Relaxed structures: R-3m KPrS2(0001) on Fd-3m Ge(110)

6 cells of KPrS2(0001) on 4 of Ge(110), with [1-210] along [1-10]; the film is strained by +3.5% and −4.9% in the plane and +0.9% along its normal. The learned potential PET-MAD placed the film on the substrate, for up to three pairs of terminations. DFT then relaxed up to 6 Å on each side of the interface, with the rest of the substrate held and the rest of the film rigid, and the same atoms of each slab alone.

The interface (88 Ge, 8 H, 18 K, 18 Pr and 36 S atoms), relaxed in r2SCAN+rVV10:
168
Lattice="4.0008 0 0 0 22.632 0 0 0 60.48" pbc="T T F"
H 0.011 1.942 7.391
H 2.002 5.136 7.387
H 0.011 7.6 7.391
H 2.002 10.794 7.387
H 0.011 13.258 7.391
H 2.002 16.452 7.387
H 0.011 18.916 7.391
H 2.002 22.11 7.387
Ge 0.004 2.852 8.633
Ge 2.004 4.229 8.633
Ge 0.004 8.509 8.633
Ge 2.004 9.887 8.633
Ge 0.004 14.168 8.633
Ge 2.004 15.545 8.633
Ge 0.004 19.826 8.633
Ge 2.004 21.203 8.633
Ge 2.004 0.001 10.604
Ge 0.004 1.418 10.604
Ge 2.004 5.659 10.604
Ge 0.004 7.076 10.604
Ge 2.004 11.317 10.604
Ge 0.004 12.734 10.604
Ge 2.004 16.975 10.604
Ge 0.004 18.392 10.604
Ge 0.002 2.829 12.607
Ge 2.003 4.246 12.606
Ge 0.002 8.487 12.607
Ge 2.003 9.904 12.606
Ge 0.002 14.145 12.607
Ge 2.003 15.562 12.606
Ge 0.002 19.803 12.607
Ge 2.003 21.22 12.606
Ge 2 0 14.607
Ge 0 1.415 14.607
Ge 2 5.658 14.607
Ge 0 7.073 14.607
Ge 2 11.316 14.607
Ge 0 12.731 14.607
Ge 2 16.974 14.607
Ge 0 18.389 14.607
Ge 0 2.829 16.608
Ge 2 4.244 16.608
Ge 0 8.487 16.608
Ge 2 9.902 16.608
Ge 0 14.145 16.608
Ge 2 15.56 16.608
Ge 0 19.803 16.608
Ge 2 21.218 16.608
Ge 2 0 18.608
Ge 0 1.415 18.608
Ge 2 5.658 18.608
Ge 0 7.073 18.608
Ge 2 11.316 18.608
Ge 0 12.731 18.608
Ge 2 16.974 18.608
Ge 0 18.389 18.608
Ge 0 2.829 20.608
Ge 2 4.244 20.608
Ge 0 8.487 20.608
Ge 2 9.902 20.608
Ge 0 14.145 20.608
Ge 2 15.56 20.608
Ge 0 19.803 20.608
Ge 2 21.218 20.608
Ge 2 0 22.609
Ge 0 1.415 22.609
Ge 2 5.658 22.609
Ge 0 7.073 22.609
Ge 2 11.316 22.609
Ge 0 12.731 22.609
Ge 2 16.974 22.609
Ge 0 18.389 22.609
Ge 0.002 2.833 24.623
Ge 2.002 4.253 24.601
Ge 0 8.475 24.636
Ge 2.001 9.897 24.603
Ge 2.002 15.526 24.601
Ge 0.002 19.765 24.643
Ge 2.003 21.196 24.605
Ge 0.001 14.1 24.651
Ge 2.004 0.044 26.587
Ge 2.001 5.687 26.612
Ge 2.004 16.916 26.642
Ge 0.004 1.474 26.668
Ge 0 7.134 26.702
Ge 2 11.266 26.659
Ge 0 12.72 26.705
Ge 0.004 18.356 26.669
Ge 2.003 3.791 28.1
Ge 2.012 20.831 28.122
Ge 2 9.391 28.223
Ge 2.008 15.082 28.248
Ge 0.012 19.609 28.849
Ge 0.003 2.587 28.937
Ge 4 8.173 29.045
Ge 0.008 13.852 28.997
K 2.039 11.849 31.521
K 2.04 4.249 31.619
K 2.034 19.237 31.662
S 0.04 10.488 33.424
S 0.041 2.938 33.49
S 2.042 6.604 33.528
S 2.041 14.165 33.519
S 0.038 17.991 33.542
S 2.041 21.678 33.542
Pr 2.041 9.097 34.93
Pr 2.041 1.535 34.966
Pr 2.039 16.612 35.015
Pr 0.041 5.359 35.108
Pr 0.04 12.89 35.075
Pr 0.04 20.435 35.119
S 0.041 0.3 36.608
S 2.042 4.003 36.638
S 0.041 7.86 36.583
S 2.041 11.539 36.611
S 0.04 15.354 36.629
S 2.041 19.09 36.66
K 0.041 2.717 38.711
K 2.041 6.489 38.711
K 0.041 10.261 38.711
K 2.041 14.033 38.711
K 0.041 17.805 38.711
K 2.041 21.577 38.711
S 2.041 1.5 40.826
S 0.04 5.272 40.826
S 2.041 9.044 40.826
S 0.04 12.816 40.826
S 2.041 16.588 40.826
S 0.04 20.36 40.826
Pr 0.041 0.201 42.393
Pr 2.041 3.973 42.393
Pr 0.041 7.745 42.393
Pr 2.041 11.517 42.393
Pr 0.041 15.289 42.393
Pr 2.041 19.061 42.393
S 0.042 2.676 43.962
S 2.042 6.448 43.962
S 0.042 10.22 43.962
S 2.042 13.992 43.962
S 0.042 17.764 43.962
S 2.042 21.536 43.962
K 2.041 1.46 46.073
K 0.041 5.232 46.073
K 2.041 9.004 46.073
K 0.041 12.776 46.073
K 2.041 16.548 46.073
K 0.041 20.32 46.073
S 0.04 0.122 48.147
S 2.041 3.971 48.136
S 0.04 7.666 48.147
S 2.041 11.515 48.136
S 0.04 15.21 48.147
S 2.041 19.059 48.136
Pr 0.042 2.597 49.661
Pr 0.042 10.141 49.661
Pr 0.042 17.685 49.661
Pr 2.041 6.413 49.801
Pr 2.041 13.957 49.801
Pr 2.041 21.501 49.801
S 2.045 1.346 51.277
S 2.045 8.89 51.277
S 2.045 16.434 51.277
S 0.042 5.033 51.355
S 0.042 12.577 51.355
S 0.042 20.121 51.355
K 2.044 3.7 53.114
K 2.044 11.244 53.114
K 2.044 18.788 53.114

The strained slab of R-3m KPrS2(0001) alone (18 K, 18 Pr and 36 S atoms), relaxed in r2SCAN+rVV10:
72
Lattice="4.0008 0 0 0 22.632 0 0 0 34.56" pbc="T T F"
K 2.048 4.25 6.59
K 2.048 11.794 6.59
K 2.048 19.338 6.59
S 0.048 2.916 8.335
S 0.048 10.46 8.335
S 0.048 18.004 8.335
S 2.048 6.605 8.403
S 2.048 14.149 8.403
S 2.048 21.693 8.403
Pr 2.048 1.53 9.86
Pr 2.048 9.074 9.86
Pr 2.048 16.618 9.859
Pr 0.047 5.358 9.998
Pr 0.047 12.902 9.998
Pr 0.048 20.446 9.998
S 0.048 0.293 11.482
S 2.048 3.989 11.501
S 0.048 7.837 11.482
S 2.048 11.533 11.501
S 0.048 15.381 11.482
S 2.048 19.077 11.501
K 0.049 2.715 13.598
K 2.049 6.487 13.598
K 0.049 10.258 13.598
K 2.049 14.031 13.598
K 0.049 17.802 13.598
K 2.049 21.575 13.598
S 2.048 1.497 15.714
S 0.048 5.269 15.714
S 2.048 9.041 15.714
S 0.048 12.813 15.714
S 2.048 16.585 15.714
S 0.048 20.357 15.714
Pr 0.049 0.198 17.28
Pr 2.049 3.97 17.28
Pr 0.049 7.742 17.28
Pr 2.049 11.514 17.28
Pr 0.049 15.286 17.28
Pr 2.049 19.058 17.28
S 0.049 2.673 18.849
S 2.05 6.445 18.849
S 0.049 10.217 18.849
S 2.05 13.989 18.849
S 0.049 17.761 18.849
S 2.05 21.533 18.849
K 2.049 1.457 20.96
K 0.049 5.229 20.96
K 2.049 9.001 20.96
K 0.049 12.773 20.96
K 2.049 16.545 20.96
K 0.049 20.317 20.96
S 0.048 0.119 23.034
S 2.049 3.968 23.023
S 0.048 7.663 23.034
S 2.049 11.512 23.023
S 0.048 15.207 23.034
S 2.049 19.056 23.023
Pr 0.05 2.594 24.548
Pr 0.05 10.138 24.548
Pr 0.05 17.682 24.548
Pr 2.049 6.41 24.688
Pr 2.049 13.954 24.688
Pr 2.049 21.498 24.688
S 2.052 1.343 26.164
S 0.049 5.03 26.242
S 2.052 8.887 26.164
S 0.049 12.574 26.242
S 2.052 16.431 26.164
S 0.049 20.118 26.242
K 2.052 3.697 28.001
K 2.052 11.241 28.001
K 2.052 18.785 28.001
